Relaxed crystal structures

ThGa2 (P6/mmm), relaxed in PBE:
{"group": "P6/mmm", "cell": {"a": 4.274, "c": 4.249}, "sites": [["Th", "1a", 0, 0, 0], ["Ga", "2d", "1/3", "2/3", 0.5]]}

Th3Ga2 (P4/mbm), relaxed in PBE:
{"group": "P4/mbm", "cell": {"a": 7.993, "c": 4.239}, "sites": [["Th", "2a", 0, 0, 0], ["Th", "4h", 0.1756, 0.6756, 0.5], ["Ga", "4g", 0.3812, 0.8812, 0]]}

ThGa (Cmcm), relaxed in PBE:
{"group": "Cmcm", "cell": {"a": 4.427, "b": 11.314, "c": 4.119}, "sites": [["Th", "4c", 0, 0.1438, 0.25], ["Ga", "4c", 0, 0.427, 0.25]]}

ThGa (Pnma), relaxed in PBE:
{"group": "Pnma", "cell": {"a": 8.19, "b": 4.157, "c": 6.07}, "sites": [["Th", "4c", 0.1761, 0.25, 0.1184], ["Ga", "4c", 0.0376, 0.25, 0.6261]]}

Th3Ga4 (Immm), relaxed in PBE:
{"group": "Immm", "cell": {"a": 4.366, "b": 18.892, "c": 4.163}, "sites": [["Th", "2a", 0, 0, 0], ["Th", "4h", 0, 0.187, 0.5], ["Ga", "4g", 0, 0.4347, 0], ["Ga", "4h", 0, 0.357, 0.5]]}

Th2Ga3 (Cmcm), relaxed in PBE:
{"group": "Cmcm", "cell": {"a": 4.315, "b": 26.333, "c": 4.2}, "sites": [["Th", "4c", 0, 0.0704, 0.25], ["Th", "4c", 0, 0.7941, 0.25], ["Ga", "4c", 0, 0.4762, 0.25], ["Ga", "4c", 0, 0.3826, 0.25], ["Ga", "4c", 0, 0.6722, 0.25]]}

ThGa2 (I41/amd), relaxed in PBE:
{"group": "I4_1/amd", "origin": 1, "cell": {"a": 4.269, "c": 14.761}, "sites": [["Th", "4a", 0, 0, 0], ["Ga", "8e", 0, 0, 0.4167]]}

Th3Ga4 (P-4m2), relaxed in PBE:
{"group": "P-4m2", "cell": {"a": 4.247, "c": 9.475}, "sites": [["Th", "1a", 0, 0, 0], ["Th", "2g", 0, 0.5, 0.378], ["Ga", "2f", 0.5, 0.5, 0.1304], ["Ga", "2g", 0, 0.5, 0.7173]]}

ThGa (I41/amd), relaxed in PBE:
{"group": "I4_1/amd", "origin": 2, "cell": {"a": 4.265, "c": 22.677}, "sites": [["Th", "8e", 0, 0.25, 0.1776], ["Ga", "8e", 0, 0.25, 0.0362]]}

ThGa2 (P4/nmm), relaxed in PBE:
{"group": "P4/nmm", "origin": 1, "cell": {"a": 4.342, "c": 7.235}, "sites": [["Th", "2c", 0, 0.5, 0.6647], ["Ga", "2a", 0, 0, 0], ["Ga", "2c", 0, 0.5, 0.2355]]}

LaGa2 (P4/nmm), relaxed in PBE:
{"group": "P4/nmm", "origin": 1, "cell": {"a": 4.529, "c": 7.098}, "sites": [["La", "2c", 0, 0.5, 0.6894], ["Ga", "2a", 0, 0, 0], ["Ga", "2c", 0, 0.5, 0.2338]]}
